Relaxed point defects in Lu2Mo3O12 (Pbcn)

Each is one defect in a periodic cell, named by the atoms that it adds and removes. Nearby atoms may have rearranged, and its site needn't be the most stable one. Unless it was free, the lattice is the bulk crystal's, which may come from another functional.

One O vacancy (Lu8Mo12O47, charge +2), loosely relaxed in r2SCAN:
67
Lattice="0 9.8765 0 0 0 9.9828 13.7526 0 0" pbc="T T T"
O 3.573 1.845 0.073
O 10.13 8.144 0.091
Lu 5.224 7.495 0.163
Lu 1.48 2.476 0.298
O 10.306 3.3 0.377
O 7.308 8.108 0.501
O 13.19 3.192 0.635
O 11.805 5.686 0.923
O 8.759 0.655 0.968
Mo 8.827 8.77 1.087
Mo 11.715 3.957 1.217
O 12.873 8.697 1.29
O 5.801 5.725 1.427
O 7.416 3.429 1.598
O 1.117 0.843 1.717
O 2.369 3.61 2.114
O 4.692 8.459 2.083
Mo 6.574 4.638 2.512
Mo 13.722 9.64 2.504
O 9.052 8.285 2.774
O 11.591 3.62 2.954
O 12.578 0.776 3.409
O 5.105 3.938 3.528
O 7.699 5.515 3.495
Mo 3.171 4.131 3.557
O 0.837 8.561 3.591
Mo 4.934 8.871 3.779
O 4.961 0.76 4.008
O 2.509 5.658 4.04
O 6.452 8.16 4.31
Lu 11.822 2.344 4.718
Lu 8.499 7.346 4.671
O 2.932 2.977 4.825
O 3.642 8.197 4.757
O 10.522 6.645 5.11
O 9.881 1.736 5.24
Lu 1.659 7.424 5.28
Lu 5.076 2.333 5.497
O 13.39 6.582 5.5
O 7.082 1.594 5.836
O 11.877 4.188 5.848
O 8.73 9.102 5.972
Mo 11.844 5.944 6.054
Mo 8.669 0.953 6.268
O 12.963 1.363 6.279
O 7.814 6.119 6.345
O 5.716 4.172 6.455
O 1.16 9.118 6.557
O 2.272 6.33 7.095
O 4.282 1.547 7.266
Mo 0.031 0.285 7.419
Mo 6.823 5.167 7.434
O 11.628 6.33 7.756
O 8.99 1.301 7.958
O 12.605 9.154 8.236
O 7.851 4.131 8.423
O 5.903 6.249 8.466
O 0.923 1.235 8.608
Mo 1.968 5.991 8.801
Mo 4.734 1.158 8.941
O 1.865 4.25 9.065
O 4.761 9.286 9.073
O 6.324 1.79 9.314
O 0.459 6.742 9.286
Lu 12.15 7.451 9.604
Lu 8.401 2.443 9.757
O 3.259 6.642 9.813

One O vacancy (Lu8Mo12O47, charge +1, atomic moments summing to 0.9 μB), loosely relaxed in r2SCAN:
67
Lattice="0 9.8765 0 0 0 9.9828 13.7526 0 0" pbc="T T T"
O 10.105 8.111 0.095
Lu 1.534 2.483 0.297
Lu 5.209 7.414 0.272
O 10.329 3.232 0.354
O 13.206 3.164 0.606
O 7.286 8.097 0.574
O 11.803 5.65 0.879
O 8.772 0.632 0.983
Mo 8.823 8.751 1.117
Mo 11.727 3.919 1.184
O 12.84 8.675 1.299
O 7.417 3.413 1.565
O 5.684 5.695 1.569
O 1.113 0.803 1.659
O 2.367 3.592 2.055
O 4.644 8.502 2.107
Mo 13.716 9.637 2.483
Mo 6.623 4.607 2.582
O 9.082 8.284 2.801
O 11.604 3.604 2.926
O 12.591 0.797 3.385
Mo 3.147 4.223 3.489
O 5.137 3.957 3.554
O 7.742 5.536 3.564
O 0.827 8.574 3.585
Mo 4.929 8.91 3.796
O 5.003 0.792 3.983
O 2.433 5.732 4.028
O 6.447 8.184 4.315
Lu 11.835 2.357 4.707
Lu 8.469 7.338 4.691
O 3.025 3.044 4.831
O 3.631 8.286 4.8
O 10.518 6.658 5.1
O 9.904 1.758 5.227
Lu 1.673 7.43 5.265
Lu 5.055 2.424 5.421
O 13.373 6.641 5.522
O 7.107 1.636 5.798
O 11.895 4.212 5.818
Mo 11.836 5.967 6.049
O 8.724 9.128 5.962
Mo 8.671 0.984 6.252
O 12.943 1.359 6.272
O 7.834 6.168 6.432
O 5.753 4.184 6.516
O 1.146 9.128 6.567
O 2.268 6.357 7.095
O 4.377 1.436 7.181
Mo 0.012 0.287 7.421
Mo 6.845 5.18 7.495
O 11.595 6.329 7.753
O 8.98 1.333 7.946
O 12.584 9.15 8.242
O 7.885 4.139 8.468
O 5.904 6.221 8.548
O 0.891 1.244 8.604
Mo 1.95 5.998 8.793
Mo 4.764 1.053 8.869
O 1.857 4.253 9.032
O 4.784 9.186 9.059
O 6.341 1.696 9.286
O 0.431 6.737 9.274
Lu 12.125 7.444 9.598
Lu 8.364 2.432 9.789
O 3.222 6.655 9.817
O 3.567 1.769 9.932

One Lu vacancy (Lu7Mo12O48, charge -3), loosely relaxed in r2SCAN:
67
Lattice="0 9.8765 0 0 0 9.9828 13.7526 0 0" pbc="T T T"
O 10.117 8.141 0.111
O 10.494 3.167 0.171
Lu 5.196 7.363 0.316
O 7.324 8.059 0.727
O 8.766 0.665 0.909
O 13.213 3.397 0.98
O 11.645 5.756 0.97
Mo 8.866 8.795 1.142
O 12.978 8.696 1.157
O 7.716 3.654 1.295
Mo 11.659 3.994 1.266
O 5.759 5.716 1.725
O 1.346 0.564 2.022
O 4.639 8.508 2.106
O 2.449 3.867 2.177
Mo 6.926 4.664 2.504
Mo 13.731 9.58 2.521
O 9.207 8.466 2.85
O 11.239 3.668 2.971
O 12.531 0.818 3.246
O 8.127 5.673 3.323
O 6.108 3.656 3.683
Mo 2.018 3.977 3.805
O 0.505 8.408 3.756
Mo 4.936 8.837 3.807
O 5.116 0.697 4.037
O 0.395 3.289 4.124
O 2.007 5.704 4.235
O 6.442 8.042 4.289
Lu 12.189 2.496 4.57
Lu 8.557 7.391 4.646
O 3.263 3.134 4.795
O 3.592 8.244 4.768
O 10.109 1.773 5.09
O 10.548 6.747 5.204
Lu 5.202 2.465 5.336
Lu 1.588 7.489 5.394
O 7.335 1.812 5.749
O 8.78 9.207 5.84
O 11.753 4.236 5.907
O 13.361 6.598 5.951
Mo 8.886 1.076 6.128
Mo 11.755 5.954 6.249
O 12.81 1.367 6.307
O 7.748 6.225 6.324
O 5.732 4.196 6.623
O 1.149 9.235 6.61
O 4.58 1.34 7.053
O 2.453 6.577 7.17
Mo 13.598 0.244 7.456
Mo 6.911 5.182 7.473
O 9.269 1.375 7.825
O 11.323 6.181 7.934
O 12.405 8.932 8.079
O 8.087 4.142 8.263
O 0.505 1.105 8.749
O 2.06 4.27 8.695
O 6.09 6.162 8.677
Mo 4.963 0.979 8.769
Mo 2.03 5.955 8.784
O 5.01 9.078 9.025
O 6.562 1.68 9.154
O 0.388 6.526 9.218
Lu 8.557 2.446 9.624
Lu 12.2 7.395 9.625
O 3.819 1.666 9.795
O 3.264 6.552 9.953

One Lu vacancy (Lu7Mo12O48, charge -2, atomic moments summing to 0.8 μB), relaxed in r2SCAN:
67
Lattice="0 9.8765 0 0 0 9.9828 13.7526 0 0" pbc="T T T"
O 10.496 3.181 0.146
O 10.129 8.144 0.147
Lu 5.217 7.37 0.312
O 7.32 8.082 0.715
O 8.777 0.677 0.921
O 13.227 3.339 0.906
O 11.712 5.736 0.961
O 13.011 8.731 1.147
Mo 11.681 3.967 1.231
Mo 8.858 8.809 1.157
O 7.725 3.656 1.302
O 5.761 5.717 1.717
O 1.387 0.594 2.019
O 2.381 3.873 2.141
O 4.635 8.502 2.103
Mo 6.925 4.665 2.504
Mo 0.014 9.604 2.51
O 11.276 3.633 2.933
O 9.184 8.477 2.863
O 12.577 0.844 3.25
O 8.126 5.67 3.327
O 6.097 3.655 3.677
O 0.537 8.426 3.74
Mo 1.999 3.944 3.799
Mo 4.93 8.826 3.805
O 5.106 0.684 4.04
O 0.391 3.245 4.128
O 1.983 5.669 4.246
O 6.43 8.03 4.292
Lu 12.149 2.501 4.592
Lu 8.537 7.385 4.653
O 3.255 3.108 4.752
O 3.581 8.223 4.762
O 10.117 1.756 5.109
O 10.548 6.757 5.212
Lu 5.219 2.454 5.33
Lu 1.597 7.486 5.374
O 7.331 1.806 5.758
O 11.78 4.254 5.899
O 13.361 6.638 5.934
O 8.768 9.198 5.861
Mo 8.877 1.064 6.142
Mo 11.762 5.975 6.244
O 12.853 1.375 6.322
O 7.743 6.208 6.322
O 5.707 4.193 6.617
O 1.174 9.231 6.619
O 4.569 1.342 7.05
O 2.418 6.557 7.178
Mo 13.634 0.255 7.467
Mo 6.892 5.174 7.469
O 9.257 1.363 7.837
O 11.357 6.209 7.937
O 12.445 8.963 8.104
O 8.062 4.131 8.266
O 2.015 4.263 8.716
O 6.069 6.163 8.665
Mo 4.94 0.982 8.768
O 0.575 1.119 8.759
Mo 2.013 5.964 8.814
O 4.963 9.084 9.028
O 6.537 1.674 9.173
O 0.391 6.552 9.269
Lu 8.531 2.445 9.627
Lu 12.171 7.418 9.641
O 3.784 1.686 9.777
O 3.257 6.542 9.957

One interstitial Lu atom (Lu9Mo12O48, charge +3), loosely relaxed in r2SCAN:
69
Lattice="0 9.8765 0 0 0 9.9828 13.7526 0 0" pbc="T T T"
Lu 1.482 2.576 0.208
O 10.478 3.326 0.166
Lu 5.32 7.377 0.235
O 10.246 8.223 0.217
O 3.737 1.824 0.263
O 7.358 8.124 0.509
O 13.292 3.176 0.814
O 8.79 0.704 0.969
O 11.892 5.706 0.959
Mo 8.863 8.823 1.121
O 13.299 8.946 1.141
Mo 11.745 3.972 1.204
O 7.618 3.652 1.306
O 5.656 5.671 1.621
O 1.708 0.992 1.98
O 2.382 3.619 2.09
O 4.621 8.488 2.082
Lu 3.777 1.879 2.46
Mo 6.623 4.488 2.469
Mo 0.298 9.768 2.489
O 9.033 8.333 2.807
O 11.368 3.615 2.882
O 5.476 3.241 3.227
O 12.856 0.873 3.302
O 7.629 5.359 3.608
O 0.917 8.579 3.6
Mo 1.895 3.927 3.812
Mo 4.888 8.711 3.803
O 4.734 0.658 4.007
O 0.278 3.427 4.14
O 2.129 5.584 4.238
O 6.437 8.105 4.286
O 3.089 2.793 4.552
Lu 8.504 7.25 4.637
Lu 12.014 2.479 4.67
O 3.64 7.961 4.744
O 10.073 1.655 5.178
O 10.498 6.64 5.19
Lu 5.22 2.428 5.432
Lu 1.58 7.42 5.374
O 7.193 1.63 5.622
O 13.338 6.616 5.628
O 8.738 9.09 5.827
O 11.796 4.211 5.973
Mo 8.766 0.939 6.119
Mo 11.791 5.962 6.18
O 12.984 1.385 6.312
O 5.692 4.281 6.345
O 7.802 6.221 6.427
O 1.206 9.199 6.55
O 2.327 6.407 7.151
O 4.457 1.596 7.313
Mo 0.048 0.308 7.432
Mo 6.825 5.161 7.409
O 9.016 1.263 7.832
O 11.586 6.374 7.88
O 7.862 4.019 8.248
O 12.642 9.137 8.219
O 5.913 6.12 8.568
O 0.953 1.225 8.663
Mo 2.037 6.028 8.842
Mo 4.855 1.111 8.962
O 2.054 4.259 9.048
O 4.834 9.254 9.093
O 0.482 6.67 9.318
O 6.443 1.66 9.355
Lu 8.566 2.447 9.64
Lu 12.224 7.505 9.667
O 3.271 6.759 9.852

One interstitial Lu atom (Lu9Mo12O48, charge +2, atomic moments summing to 0.9 μB), loosely relaxed in r2SCAN:
69
Lattice="0 9.8765 0 0 0 9.9828 13.7526 0 0" pbc="T T T"
O 10.482 3.312 0.133
O 3.724 1.797 0.245
O 10.234 8.196 0.199
Lu 1.509 2.609 0.261
Lu 5.303 7.371 0.259
O 7.353 8.122 0.503
O 13.277 3.177 0.804
O 8.806 0.692 0.954
O 11.873 5.697 0.963
Mo 8.863 8.81 1.11
O 13.272 8.91 1.138
Mo 11.731 3.959 1.197
O 7.705 3.655 1.312
O 5.714 5.649 1.596
O 1.678 0.935 1.959
O 2.422 3.556 2.061
O 4.619 8.45 2.104
Lu 3.755 1.935 2.503
Mo 6.689 4.484 2.465
Mo 0.273 9.746 2.482
O 9.039 8.321 2.795
O 11.334 3.586 2.865
O 5.576 3.234 3.216
O 12.819 0.849 3.285
O 7.679 5.371 3.613
O 0.881 8.565 3.608
Mo 1.826 4.009 3.84
Mo 4.906 8.721 3.818
O 4.82 0.653 4.003
O 0.234 3.371 4.179
O 2.191 5.688 4.186
O 6.448 8.084 4.306
O 3.17 2.78 4.459
Lu 8.507 7.262 4.644
Lu 12.036 2.472 4.664
O 3.644 8.048 4.801
O 10.032 1.709 5.153
O 10.51 6.666 5.188
Lu 5.132 2.456 5.423
Lu 1.593 7.416 5.357
O 7.162 1.655 5.632
O 13.346 6.597 5.661
O 8.733 9.121 5.798
O 11.763 4.213 5.97
Mo 8.74 0.974 6.097
Mo 11.786 5.96 6.187
O 12.953 1.369 6.333
O 5.695 4.29 6.36
O 7.807 6.237 6.437
O 1.197 9.2 6.572
O 2.337 6.424 7.157
O 4.448 1.584 7.321
Mo 6.825 5.174 7.415
Mo 0.043 0.311 7.457
O 9.014 1.281 7.814
O 11.564 6.359 7.889
O 12.637 9.126 8.238
O 7.865 4.04 8.261
O 5.907 6.134 8.569
O 0.927 1.238 8.69
Mo 2.036 6.017 8.837
Mo 4.85 1.1 8.969
O 2.049 4.25 9.007
O 4.841 9.239 9.105
O 0.475 6.65 9.314
O 6.436 1.673 9.368
Lu 8.56 2.441 9.624
Lu 12.226 7.49 9.668
O 3.267 6.733 9.864

O in place of one Lu atom (Lu7Mo12O49, charge +1, atomic moments summing to 1.7 μB), loosely relaxed in r2SCAN:
68
Lattice="0 9.8765 0 0 0 9.9828 13.7526 0 0" pbc="T T T"
O 2.334 2.815 0.047
O 0.385 6.358 0.002
O 3.615 2.421 0.119
O 3.191 6.602 0.109
O 10.208 8.368 0.082
Lu 5.23 7.507 0.223
O 10.141 3.262 0.291
O 12.977 3.349 0.412
O 7.33 8.083 0.421
O 8.543 0.727 0.82
O 11.544 5.708 0.969
Mo 8.795 8.873 1.021
Mo 11.542 3.949 1.145
O 7.467 3.65 1.26
O 1.906 4.506 1.625
O 5.73 5.884 1.592
O 12.896 8.635 1.612
O 1.254 0.664 2.026
O 4.562 8.503 2.071
Mo 6.858 4.812 2.422
O 9.035 8.495 2.722
Mo 0.14 9.487 2.81
O 11.66 3.39 2.903
O 8.188 5.721 3.145
Mo 1.94 3.979 3.336
O 6.012 3.927 3.675
O 3.316 2.971 3.811
O 1.077 8.305 3.765
Mo 4.894 8.684 3.796
O 12.836 0.575 3.877
O 0.43 3.202 3.857
O 6.45 7.959 4.136
O 4.991 0.524 4.169
O 2.089 5.412 4.337
Lu 8.528 7.372 4.594
O 3.695 7.892 4.833
Lu 12.377 2.418 4.92
Lu 5.165 2.501 5.052
O 10.274 1.812 5.316
O 10.478 6.676 5.344
O 7.318 1.929 5.41
Lu 1.744 7.186 5.514
O 13.355 6.704 5.601
O 8.71 9.294 5.691
Mo 8.783 1.147 6.023
O 11.957 4.281 6.046
Mo 11.864 6.036 6.24
O 7.512 6.138 6.151
O 5.384 4.181 6.498
O 1.333 9.03 6.559
O 13.534 1.524 6.735
O 4.416 1.409 6.92
Mo 6.567 5.211 7.315
Mo 0.681 0.322 7.686
O 1.893 6.073 7.736
O 8.821 1.392 7.775
O 11.769 6.511 7.942
O 7.652 4.165 8.234
O 5.72 6.304 8.421
O 2.17 0.957 8.489
Mo 4.341 1.107 8.636
O 13.369 9.274 8.755
O 2.206 3.732 9.001
O 4.503 9.279 8.975
O 5.874 1.733 9.188
Mo 1.877 5.681 9.441
Lu 8.192 2.494 9.57
Lu 12.219 7.558 9.855

O in place of one Lu atom (Lu7Mo12O49, charge -1), loosely relaxed in r2SCAN:
68
Lattice="0 9.8765 0 0 0 9.9828 13.7526 0 0" pbc="T T T"
O 10.288 8.302 0.248
O 10.364 3.447 0.31
Lu 5.367 7.416 0.271
O 1.948 3.21 0.418
O 7.435 8.092 0.663
O 8.791 0.739 0.984
O 13.096 3.419 1.07
O 11.802 5.927 1.113
O 13.379 9.119 1.123
Mo 8.926 8.875 1.199
O 7.548 3.64 1.265
Mo 11.605 4.163 1.392
O 2.269 4.068 1.546
O 5.683 5.752 1.744
O 4.609 8.489 2.043
O 1.332 1.366 2.437
Mo 6.818 4.644 2.509
Mo 0.177 0.064 2.608
O 9.188 8.487 2.902
O 11.24 3.796 3.106
O 8.063 5.609 3.319
O 12.512 0.773 3.385
Mo 1.784 3.661 3.401
O 0.856 8.648 3.64
O 5.983 3.623 3.678
Mo 4.871 8.667 3.778
O 1.881 5.337 3.887
O 0.251 3.209 4.077
O 4.865 0.499 4.195
O 6.446 8.003 4.18
O 3.084 2.923 4.318
Lu 11.986 2.471 4.718
Lu 8.512 7.325 4.658
O 3.622 7.799 4.683
O 9.977 1.717 5.134
Lu 1.553 7.279 5.186
Lu 5.074 2.384 5.301
O 10.437 6.646 5.426
O 13.3 6.481 5.591
O 7.166 1.712 5.769
O 8.679 9.146 5.892
O 11.724 4.162 6.139
Mo 8.736 1.011 6.17
O 13.034 1.306 6.226
Mo 11.789 5.915 6.307
O 7.579 6.169 6.263
O 1.185 8.9 6.513
O 5.574 4.139 6.589
O 4.417 1.461 7.125
O 2.128 6.11 7.163
Mo 0.102 0.188 7.361
Mo 6.802 5.095 7.418
O 9.168 1.325 7.847
O 11.744 6.357 8.01
O 8.028 4.062 8.143
O 12.628 9.106 8.238
O 1.035 1.065 8.464
O 6.054 6.052 8.69
Mo 4.977 0.951 8.762
Mo 2.007 5.877 8.892
O 5.074 9.034 8.886
O 6.579 1.646 9.094
O 1.878 4.036 9.204
O 0.581 6.687 9.471
Lu 8.528 2.493 9.637
O 3.362 6.574 9.727
Lu 12.331 7.64 9.806
O 3.942 1.508 9.969

O in place of one Lu atom (Lu7Mo12O49, charge -3), loosely relaxed in r2SCAN:
68
Lattice="0 9.8765 0 0 0 9.9828 13.7526 0 0" pbc="T T T"
O 10.244 8.132 0.142
O 10.353 3.239 0.19
Lu 5.263 7.376 0.25
O 2.167 4.188 0.576
O 7.429 7.967 0.654
O 8.763 0.621 0.845
O 13.081 3.267 0.93
O 11.652 5.721 1.111
Mo 8.932 8.757 1.11
O 13.07 8.717 1.195
O 7.644 3.614 1.284
Mo 11.579 3.944 1.301
O 5.777 5.743 1.723
O 2.067 4.355 1.947
O 4.683 8.51 2.06
O 1.342 0.639 2.217
Mo 6.919 4.662 2.495
Mo 0.029 9.524 2.63
O 9.229 8.454 2.833
O 11.202 3.524 2.999
O 8.175 5.631 3.283
O 12.552 0.649 3.479
O 6.086 3.681 3.691
Mo 1.9 4.01 3.69
O 0.629 8.257 3.719
Mo 4.937 8.763 3.78
O 5.086 0.615 4.081
O 0.354 3.259 4.107
O 6.451 7.97 4.226
O 3.245 3.039 4.336
O 1.986 5.573 4.484
Lu 8.568 7.354 4.609
Lu 12.127 2.423 4.657
O 3.612 8.098 4.727
O 10.035 1.763 5.101
Lu 5.122 2.447 5.284
O 10.53 6.756 5.291
Lu 1.609 7.489 5.529
O 7.238 1.799 5.716
O 8.696 9.194 5.793
O 11.757 4.239 5.912
O 13.347 6.617 5.953
Mo 8.787 1.055 6.105
Mo 11.763 5.951 6.297
O 7.726 6.164 6.254
O 1.12 9.408 6.388
O 12.668 1.408 6.496
O 5.647 4.193 6.551
O 4.461 1.394 7.03
Mo 6.872 5.131 7.4
Mo 13.639 0.249 7.468
O 2.225 6.85 7.472
O 9.157 1.313 7.81
O 11.387 6.159 7.999
O 12.616 8.815 8.143
O 8.039 4.064 8.169
O 2.365 4.272 8.192
O 6.108 6.121 8.626
O 0.659 1.048 8.737
Mo 4.896 0.963 8.726
Mo 2.075 5.782 8.926
O 5.109 9.065 8.896
O 6.439 1.757 9.151
O 0.379 6.175 9.422
Lu 8.471 2.42 9.601
Lu 12.331 7.299 9.721
O 3.727 1.48 9.817
O 3.372 6.56 9.942

O in place of one Lu atom (Lu7Mo12O49, charge -2, atomic moments summing to 0.8 μB), loosely relaxed in r2SCAN:
68
Lattice="0 9.8765 0 0 0 9.9828 13.7526 0 0" pbc="T T T"
O 3.893 1.595 0.019
O 10.191 8.158 0.137
O 10.452 3.261 0.222
Lu 5.231 7.331 0.272
O 7.365 8.03 0.635
O 2.411 3.539 0.806
O 8.795 0.644 0.948
O 13.204 3.406 1.003
O 11.732 5.814 1.007
O 13.078 8.945 1.031
Mo 8.885 8.767 1.13
O 7.605 3.585 1.326
Mo 11.663 4.052 1.292
O 5.716 5.707 1.752
O 4.718 8.554 2.03
O 2.7 3.94 2.055
O 1.304 0.848 2.236
Mo 6.83 4.603 2.538
Mo 13.743 9.681 2.519
O 9.176 8.382 2.835
O 11.264 3.71 3.002
O 12.47 0.726 3.383
O 8.052 5.566 3.38
O 0.571 8.341 3.542
O 5.954 3.602 3.699
Mo 1.91 3.81 3.782
Mo 4.922 8.779 3.76
O 4.998 0.625 4.131
O 0.337 3.155 4.078
O 1.866 5.475 4.272
O 6.427 8.006 4.269
Lu 11.991 2.444 4.633
Lu 8.532 7.329 4.641
O 3.552 8.05 4.583
O 3.102 2.992 4.762
O 9.975 1.743 5.119
O 10.533 6.743 5.244
Lu 1.534 7.508 5.29
Lu 5.154 2.397 5.408
O 7.216 1.712 5.847
O 11.734 4.234 5.923
O 13.362 6.584 5.867
O 8.729 9.144 5.878
Mo 8.792 1.003 6.191
Mo 11.763 5.956 6.255
O 7.761 6.141 6.312
O 1.082 9.322 6.324
O 12.757 1.481 6.396
O 5.677 4.176 6.6
O 2.445 6.81 7.12
O 4.446 1.421 7.174
Mo 13.638 0.267 7.378
Mo 6.897 5.118 7.455
O 9.23 1.294 7.869
O 11.419 6.213 7.956
O 12.493 8.926 8.02
O 8.048 4.049 8.246
O 2.013 4.351 8.344
O 0.697 1.013 8.657
Mo 2.054 6.015 8.662
O 6.112 6.123 8.656
Mo 4.938 0.952 8.84
O 4.953 9.043 8.989
O 6.572 1.587 9.153
O 0.453 6.567 9.238
Lu 12.27 7.466 9.639
Lu 8.54 2.421 9.671
O 3.322 6.443 9.865

O in place of one Mo atom (Lu8Mo11O49, charge +2), loosely relaxed in r2SCAN:
68
Lattice="0 9.8765 0 0 0 9.9828 13.7526 0 0" pbc="T T T"
O 10.152 8.14 0.157
Lu 5.24 7.521 0.259
O 10.462 3.194 0.355
Lu 1.655 2.413 0.545
O 13.326 3.136 0.611
O 7.319 8.153 0.608
O 8.787 0.72 0.837
O 11.885 5.615 0.915
Mo 8.853 8.855 1.11
Mo 11.846 3.88 1.208
O 7.593 3.7 1.327
O 12.903 8.635 1.378
O 5.666 5.808 1.603
O 1.297 0.627 1.761
O 4.596 8.597 2.078
Mo 6.742 4.725 2.476
O 2.838 3.295 2.551
Mo 0.092 9.515 2.578
O 9.115 8.507 2.82
O 11.749 3.542 2.95
O 7.914 5.691 3.376
O 12.784 0.73 3.488
O 0.703 3.32 3.536
O 5.798 3.733 3.602
O 2.105 3.733 3.716
O 2.086 5.169 3.737
O 0.901 8.374 3.65
Mo 4.822 8.785 3.815
O 4.688 0.62 4.24
O 6.419 8.194 4.235
Lu 8.476 7.428 4.632
O 3.611 7.838 4.698
Lu 12.106 2.383 4.778
O 2.672 3.202 4.92
O 10.088 1.794 5.153
O 10.455 6.645 5.183
Lu 5.07 2.517 5.255
Lu 1.639 7.295 5.421
O 7.157 1.796 5.594
O 13.312 6.662 5.609
O 8.716 9.259 5.845
O 11.879 4.218 5.925
Mo 8.725 1.122 6.085
Mo 11.778 5.969 6.136
O 7.641 6.285 6.306
O 13.156 1.34 6.399
O 5.645 4.213 6.563
O 1.282 9.022 6.688
O 2.228 6.098 7.148
O 4.401 1.617 7.159
Mo 6.797 5.238 7.439
Mo 0.192 0.26 7.556
O 8.999 1.459 7.786
O 11.548 6.35 7.84
O 7.982 4.24 8.283
O 12.728 9.168 8.368
O 5.929 6.236 8.597
O 1.073 1.206 8.763
Mo 4.837 1.196 8.824
Mo 1.988 5.956 8.899
O 4.901 9.321 9.017
O 6.421 1.853 9.184
O 0.44 6.673 9.31
O 2.019 4.268 9.411
Lu 8.47 2.556 9.649
Lu 12.156 7.432 9.668
O 3.236 6.84 9.763
O 3.686 1.878 9.97

O in place of one Mo atom (Lu8Mo11O49, charge -2), loosely relaxed in r2SCAN:
68
Lattice="0 9.8765 0 0 0 9.9828 13.7526 0 0" pbc="T T T"
O 10.083 8.156 0.046
O 3.429 1.92 0.113
Lu 5.15 7.555 0.343
O 13.197 3.191 0.508
O 7.277 8.177 0.64
O 8.766 0.724 0.818
O 11.64 5.605 0.799
Mo 11.644 3.839 0.995
Mo 8.836 8.859 1.074
O 12.964 8.346 1.234
O 7.734 3.734 1.399
Lu 1.438 2.7 1.467
O 5.727 5.796 1.597
O 1.185 0.498 1.751
O 4.599 8.581 2.222
Mo 6.827 4.76 2.509
Mo 0.045 9.26 2.498
O 11.279 3.363 2.647
O 3.035 3.664 2.681
O 9.165 8.509 2.773
O 0.288 2.856 3.182
O 12.562 0.298 3.354
O 7.972 5.784 3.383
O 0.911 8.179 3.602
O 5.96 3.762 3.662
Mo 4.901 8.867 3.939
O 2.494 4.137 3.97
O 2.794 5.558 4.068
O 4.839 0.721 4.273
Lu 12.447 2.327 4.316
O 6.499 8.24 4.334
Lu 8.584 7.478 4.649
O 3.697 8.064 4.934
O 10.172 1.855 5.134
O 3.173 3.451 5.051
O 10.551 6.612 5.074
Lu 5.124 2.616 5.367
Lu 1.773 7.06 5.352
O 7.284 1.867 5.495
O 11.944 4.117 5.617
O 13.406 6.507 5.578
O 8.844 9.307 5.799
Mo 8.832 1.192 6.03
Mo 11.847 5.821 6.002
O 13.193 1.184 6.086
O 7.792 6.385 6.384
O 5.787 4.333 6.618
O 1.266 8.811 6.593
O 2.199 5.903 7.231
Mo 0.082 0.066 7.317
O 4.423 1.737 7.313
Mo 6.864 5.392 7.509
O 11.556 6.063 7.73
O 8.964 1.551 7.764
O 12.517 8.972 8.071
O 7.968 4.389 8.444
O 0.857 0.967 8.543
O 5.931 6.431 8.587
Mo 4.659 1.306 9.029
Mo 1.931 5.89 8.989
O 4.789 9.418 9.22
O 0.366 6.632 9.275
O 6.227 1.993 9.492
Lu 12.073 7.357 9.484
Lu 8.356 2.551 9.625
O 1.909 4.304 9.714
O 3.189 6.85 9.8
O 10.403 3.155 9.919

O in place of one Mo atom (Lu8Mo11O49, charge -4), loosely relaxed in r2SCAN:
68
Lattice="0 9.8765 0 0 0 9.9828 13.7526 0 0" pbc="T T T"
O 10.178 8.086 0.221
Lu 5.232 7.409 0.322
Lu 1.616 2.641 0.458
O 10.304 3.106 0.599
O 13.337 3.18 0.708
O 7.369 7.927 0.706
O 8.64 0.592 0.758
O 11.795 5.332 0.816
Mo 8.864 8.763 1.142
O 7.538 3.756 1.195
Mo 11.794 3.613 1.549
O 12.964 8.175 1.573
O 2.067 4.387 1.715
O 5.607 5.77 1.782
O 4.67 8.59 2.073
O 2.038 2.038 2.425
O 11.864 1.987 2.546
Mo 6.886 4.765 2.472
O 9.125 8.583 2.885
O 13.053 8.629 2.942
O 11.675 4.327 3.247
O 8.134 5.794 3.181
Mo 2.006 3.673 3.418
O 0.486 8.091 3.526
O 6.258 3.725 3.735
Mo 4.896 8.777 3.819
O 2.003 5.396 4.139
O 5.101 0.61 4.189
O 0.468 3.208 4.234
O 6.385 7.949 4.3
O 3.491 3.195 4.399
Lu 12.196 2.615 4.517
Lu 8.552 7.416 4.646
O 3.535 8.114 4.69
O 10.127 1.764 5.125
Lu 1.467 7.212 5.086
Lu 5.206 2.513 5.27
O 10.442 6.685 5.291
O 7.347 1.848 5.714
O 13.293 6.47 5.918
O 8.74 9.221 5.872
Mo 8.879 1.098 6.137
O 11.628 4.142 6.126
O 12.889 1.185 6.309
Mo 11.687 5.889 6.308
O 7.675 6.204 6.279
O 1.143 9.022 6.593
O 5.703 4.158 6.703
O 2.326 6.319 7.024
O 4.574 1.402 7.078
Mo 0.018 0.178 7.488
Mo 6.907 5.173 7.481
O 9.219 1.424 7.843
O 11.354 6.287 7.98
O 8.137 4.171 8.238
O 12.668 8.991 8.375
O 0.889 1.182 8.669
Mo 2.065 5.901 8.702
O 6.11 6.167 8.697
Mo 4.917 1.084 8.785
O 2.194 4.153 8.846
O 5.085 9.209 9.057
O 6.433 1.87 9.202
O 0.468 6.455 9.166
Lu 8.578 2.503 9.665
O 3.32 6.727 9.674
O 3.65 1.729 9.786
Lu 12.266 7.194 9.917
